Relaxed crystal structures

ScTi2N (Cmmm), relaxed in PBEsol:
{"group": "Cmmm", "cell": {"a": 4.536, "b": 8.598, "c": 3.013}, "sites": [["Sc", "2a", 0, 0, 0], ["Ti", "4j", 0, 0.3409, 0.5], ["N", "2b", 0.5, 0, 0]]}
